Relaxed surfaces of CeScO3 (Pnma)

Miller indices refer to the conventional cell with roughly a = 5.8 Å, b = 8.0 Å, c = 5.6 Å. A slab's termination, or an adsorbate's site, needn't be the most stable one. Unless it was free, the lattice is the bulk crystal's, which may come from another functional.

A (102) slab (20 Ce, 60 O and 20 Sc atoms, net moment 2.1 μB), relaxed in r2SCAN:
100
Lattice="8.0497 0 0 0 12.8905 0 0 0 28.3525" pbc="T T F"
Sc 3.912 2.482 8.017
Ce 6.074 9.511 8.125
O 5.763 2.173 8.254
O 4.688 11.201 8.644
O 7.662 11.219 8.623
O 3.69 4.209 8.899
Ce 6.218 0.073 9.104
O 6.045 5.897 9.12
Ce 1.862 12.485 9.08
O 0.245 4.294 9.221
Sc 4.028 6.283 9.311
O 4.571 8.357 9.349
Sc 0.035 6.307 9.35
O 7.538 8.365 9.386
O 3.343 1.409 9.563
O 0.336 1.11 9.656
O 2.035 6.593 9.671
O 2.037 10.392 9.943
Ce 6.204 3.75 10.013
Ce 1.888 3.497 10.44
Sc 0.114 10.098 10.427
Sc 3.976 10.173 10.37
O 6.074 10.176 10.939
O 6.028 0.746 11.256
O 4.287 6.17 11.27
O 7.792 6.22 11.328
Ce 6.026 7.772 11.425
O 3.736 11.949 11.485
O 0.293 11.881 11.564
Sc 0.053 1.068 11.702
Sc 3.968 1.128 11.657
O 4.539 3.17 11.828
O 7.632 3.168 11.85
Ce 2.047 7.246 11.884
O 2.004 1.6 12.125
O 3.603 9.055 12.132
O 0.51 9.045 12.168
O 2.008 4.815 12.341
Ce 6.056 11.639 12.79
Sc 4.048 4.885 12.903
Ce 2.052 11.043 12.939
Sc 8.04 4.92 12.954
O 6.04 5 13.584
O 7.614 0.826 13.718
O 4.415 0.855 13.679
O 6.059 8.266 13.733
Ce 6.036 2.55 13.912
O 0.469 6.681 14.032
O 3.547 6.7 13.963
Sc 4.047 8.748 14.173
Sc 0.019 8.757 14.189
O 4.497 10.822 14.324
Ce 2.011 2.067 14.441
O 7.57 10.805 14.392
O 3.589 3.79 14.636
O 2.034 9.24 14.622
O 0.388 3.76 14.675
O 2.015 12.505 14.769
Ce 6.078 6.462 15.416
Sc 4.014 12.587 15.4
Sc 0.026 12.623 15.451
Ce 2.031 5.873 15.56
O 6.034 12.692 16.015
O 6.028 3.013 16.228
O 7.632 8.44 16.22
O 4.53 8.45 16.184
O 0.516 1.444 16.527
O 3.606 1.446 16.504
Ce 6.07 10.285 16.453
Sc 4.077 3.547 16.651
Sc 7.993 3.487 16.696
O 4.325 5.62 16.799
O 7.753 5.553 16.877
Ce 2 9.73 16.932
O 3.772 11.277 17.021
O 2.002 3.87 17.096
O 0.255 11.326 17.078
O 2.049 7.326 17.419
Ce 5.91 1.126 17.918
Sc 4.141 7.411 17.927
Sc 7.998 7.335 17.984
Ce 2.18 0.87 18.344
O 6.062 7.118 18.418
O 4.36 3.496 18.696
O 6.06 10.915 18.683
O 7.366 3.202 18.791
O 0.547 9.15 19.008
O 3.511 9.141 18.971
Sc 0.001 11.222 19.039
Sc 4.061 11.198 19
O 4.269 0.32 19.133
Ce 2.192 4.544 19.247
O 2.019 11.612 19.22
Ce 5.884 5.02 19.263
O 7.716 0.407 19.454
O 0.664 6.303 19.712
O 3.637 6.284 19.733
O 1.737 2.446 20.103
Ce 2.05 7.99 20.23
Sc 7.936 2.133 20.339

A (131) slab (20 Ce, 60 O and 20 Sc atoms, net moment 10.5 μB), relaxed in r2SCAN with the first 41 atoms held:
100
Lattice="8.08 0 0 3.6742 14.5435 0 0 0 27.9189" pbc="T T F"
O 5.931 10.628 11.7
O 8.336 6.041 11.798
O 8.558 3.017 11.909
Ce 5.637 12.959 12.033
Ce 9.75 13.052 11.971
O 6.175 1.182 12.076
O 3.477 5.346 12.259
O 4.396 8.129 12.308
Sc 4.16 1.094 12.669
Sc 8.201 1.089 12.669
O 7.617 8.603 13.038
O 8.524 11.386 13.078
O 2.15 0.992 13.264
Ce 6.352 3.773 13.305
Ce 2.226 3.699 13.354
O 11.535 13.707 13.425
O 3.663 10.683 13.545
O 6.069 6.097 13.65
Sc 4.039 6.683 13.791
Sc 8.078 6.685 13.787
O 2.013 7.265 13.935
O 4.418 2.678 14.033
O 8.314 14.197 14.144
Ce 5.832 9.689 14.206
Ce 9.799 9.597 14.267
O 5.931 12.363 14.311
O 7.639 1.983 14.494
O 8.558 4.767 14.543
Sc 3.916 12.274 14.903
Sc 7.957 12.27 14.903
O 3.699 5.24 15.273
O 4.605 8.023 15.313
Ce 2.434 0.41 15.54
O 9.987 12.173 15.499
Ce 6.388 0.336 15.589
O 7.617 10.345 15.659
O 7.825 7.32 15.78
O 2.15 2.734 15.884
Sc 4.16 3.322 16.021
Sc 8.201 3.32 16.026
O 6.175 3.903 16.17
O 3.648 11.757 8.078
O 3.905 0.921 8.801
Ce 5.88 10.536 8.981
Ce 10.217 10.521 8.977
O 7.938 2.694 9.187
Sc 3.819 13.27 9.349
O 5.89 12.836 9.423
Sc 7.818 13.549 9.378
O 9.934 13.961 9.525
O 4.071 9.425 9.624
Ce 5.975 1.724 9.819
Ce 2.031 1.88 9.771
O 2.067 4.441 9.914
O 4.241 6.446 9.946
O 7.243 8.825 9.967
O 8.439 11.56 10.075
Sc 8.183 4.29 10.447
Sc 4.034 4.557 10.513
O 0.712 0.226 10.807
O 6.107 4.342 10.803
O 3.458 11.959 10.834
Ce 2.308 7.096 11.072
Ce 6.121 7.157 11.065
O 3.774 2.562 11.187
O 7.608 14.047 11.331
O 9.976 9.424 11.369
Sc 7.96 10.042 11.509
Sc 3.902 10.018 11.606
O 4.154 13.855 16.209
O 4.375 10.787 16.3
Ce 1.849 6.364 16.512
Ce 5.97 6.215 16.616
O 4.57 1.368 16.673
O 10.118 9.089 16.67
O 7.37 13.155 16.748
Sc 4.099 8.858 17.012
O 7.776 1.763 17.427
Sc 8.055 8.901 17.386
O 8.767 4.623 17.502
O 6 9.023 17.694
Ce 6.134 11.441 17.735
Ce 10.16 11.638 17.735
O 3.852 6.953 17.804
O 3.907 4.031 17.956
O 9.907 13.952 18.042
Sc 3.959 14.301 18.153
Sc 4.272 0.191 18.266
O 2.182 0.481 18.271
O 8.553 7.19 18.37
O 8.261 10.682 18.43
Ce 6.184 2.926 18.71
O 4.164 12.374 18.691
Ce 2.023 2.841 18.832
O 6.124 5.348 19.026
Sc 4.026 5.571 19.175
Sc 8.32 5.435 19.32
O 4.5 1.692 19.503
O 8.087 3.38 19.818
O 2.238 5.09 19.856

A (201) slab (16 Ce, 48 O and 16 Sc atoms, net moment 2.2 μB), relaxed in r2SCAN with the first 34 atoms held:
80
Lattice="8.0497 0 0 0 12.6592 0 0 0 25.7582" pbc="T T F"
O 0.431 5.191 10.935
O 3.593 5.191 10.935
O 2.012 9.58 10.996
Ce 6.037 3.75 11.158
O 0.439 12.04 11.2
O 3.586 12.04 11.2
Sc 0 10.004 11.449
Sc 4.025 10.004 11.449
Ce 2.012 3.608 11.713
O 4.47 7.966 11.711
O 7.604 7.966 11.711
O 6.037 10.426 11.912
O 4.464 2.141 11.972
O 7.611 2.141 11.972
Ce 6.037 0.026 12.528
O 6.037 5.551 12.662
Sc 4.028 6.175 12.742
Sc 8.047 6.175 12.742
O 2.012 6.792 12.814
Ce 2.012 12.329 12.944
O 0.431 10.192 13.512
O 3.593 10.192 13.512
O 2.012 1.922 13.573
Ce 6.037 8.751 13.735
O 0.439 4.382 13.777
O 3.586 4.382 13.777
Sc 0 2.346 14.026
Sc 4.025 2.346 14.026
O 4.47 0.308 14.288
O 7.604 0.308 14.288
Ce 2.012 8.609 14.29
O 6.037 2.768 14.489
O 4.464 7.142 14.549
O 7.611 7.142 14.549
Ce 2.012 2.29 8.134
O 2.012 4.588 8.309
O 0.519 0.208 8.413
O 3.505 0.208 8.413
Ce 6.037 11.397 8.763
O 0.194 7.051 8.908
O 3.831 7.051 8.908
Sc 0.057 5.05 8.951
Sc 3.967 5.05 8.951
O 4.143 2.983 9.169
O 7.932 2.983 9.169
Ce 2.012 11.394 9.216
O 6.037 5.301 9.298
O 4.548 9.956 9.411
O 7.526 9.956 9.411
Ce 6.037 7.738 9.742
O 6.037 0.544 10.147
Sc 4.067 1.193 10.139
Sc 8.008 1.193 10.139
Ce 2.012 7.363 10.222
O 2.012 1.681 10.376
Ce 6.037 4.985 15.067
O 6.037 10.698 15.2
Sc 0.038 11.183 15.322
Sc 3.987 11.183 15.322
O 2.012 11.817 15.382
Ce 2.012 4.812 15.469
O 0.346 2.409 16.146
O 3.679 2.409 16.146
O 2.012 7.04 16.184
Ce 6.037 0.988 16.287
O 0.112 9.353 16.355
O 3.913 9.353 16.355
Sc 4.108 7.381 16.516
Sc 7.967 7.381 16.516
O 4.181 5.21 16.754
O 7.893 5.21 16.754
Ce 2.012 0.841 16.888
O 4.434 12.176 17.106
O 7.641 12.176 17.106
O 6.037 7.723 17.18
Ce 6.037 10.118 17.382
Sc 4.055 3.514 17.72
Sc 8.019 3.514 17.72
O 6.037 2.939 17.899
O 2.012 3.203 18.193

A (031) slab (20 Ce, 60 O and 20 Sc atoms, net moment 20 μB), relaxed in r2SCAN with the first 34 atoms held:
100
Lattice="5.7985 0 0 0.0026 18.6996 0 0 0 27.1124" pbc="T T F"
Sc 5.796 1.732 11.424
Sc 2.902 11.079 11.421
O 1.746 0.542 11.513
O 1.165 9.878 11.504
O 4.642 0.012 11.757
O 3.117 5.669 11.775
O 4.065 9.368 11.755
O 5.59 15.015 11.777
Ce 5.528 5.079 12.057
Ce 3.164 14.431 12.055
Sc 5.797 8.543 12.634
Sc 2.903 17.892 12.638
Ce 2.603 2.658 13.211
Ce 0.263 12.004 13.213
O 0.216 2.068 13.493
O 1.747 7.724 13.502
O 2.684 11.421 13.491
O 1.166 17.072 13.519
Sc 2.901 6.001 13.843
O 4.643 7.201 13.761
Sc 5.798 15.354 13.845
O 4.066 16.556 13.758
O 1.165 4.8 13.926
O 1.748 14.164 13.935
O 3.116 0.591 14.197
O 4.065 4.29 14.176
O 5.589 9.937 14.199
O 4.644 13.634 14.179
Ce 5.527 0.001 14.479
Ce 3.163 9.353 14.477
Sc 5.796 3.465 15.056
Sc 2.902 12.814 15.06
Ce 0.262 6.926 15.635
Ce 2.605 16.28 15.633
Sc 2.821 9.237 7.987
Sc 0.082 18.588 7.988
Ce 0.428 3.541 8.545
Ce 2.472 12.89 8.546
O 2.578 2.858 8.684
O 0.32 12.209 8.684
O 1.219 8.513 8.76
O 1.684 17.864 8.762
O 4.197 8.179 8.852
O 4.505 17.527 8.853
O 1.6 5.565 9.061
Sc 5.79 6.839 9.12
O 1.3 14.916 9.064
Sc 2.909 16.191 9.12
O 5.6 1.38 9.252
O 3.101 10.73 9.25
O 4.726 5.115 9.389
O 3.972 14.465 9.391
Ce 3.142 0.925 9.699
Ce 5.559 10.272 9.695
Sc 2.957 4.349 10.086
Sc 5.742 13.7 10.084
Ce 2.636 7.725 10.872
Ce 0.263 17.073 10.869
O 1.098 3.447 10.974
O 1.803 12.793 10.971
O 0.207 7.164 11.064
O 2.692 16.518 11.064
O 4.031 2.877 11.232
O 4.667 12.227 11.237
O 1.781 2.665 15.852
O 2.66 6.298 15.915
O 1.129 12.011 15.87
O 0.233 15.648 15.92
O 4.691 2.072 16.156
O 1.749 9.021 16.203
O 4.012 11.427 16.157
O 1.143 18.374 16.206
Sc 2.872 0.934 16.25
Sc 0.026 10.282 16.253
O 5.553 4.924 16.524
O 3.143 14.28 16.523
O 4.664 8.547 16.583
O 4.023 17.893 16.585
Ce 3.132 4.192 17.132
Ce 5.563 13.537 17.132
Sc 2.831 7.687 17.535
Sc 0.054 17.037 17.541
Ce 0.282 1.935 18.1
Ce 2.61 11.288 18.1
O 2.541 1.097 18.242
O 1.017 7.013 18.187
O 0.351 10.442 18.246
O 1.871 16.364 18.185
Sc 0.001 5.201 18.523
Sc 2.894 14.555 18.521
O 1.53 3.922 18.574
O 4.166 6.537 18.584
O 1.365 13.273 18.577
O 4.521 15.895 18.598
O 4.643 3.559 18.713
O 4.05 12.911 18.712
O 3.221 9.246 18.921
O 5.468 18.598 18.923
Ce 5.352 8.57 19.025
Ce 3.333 17.923 19.025
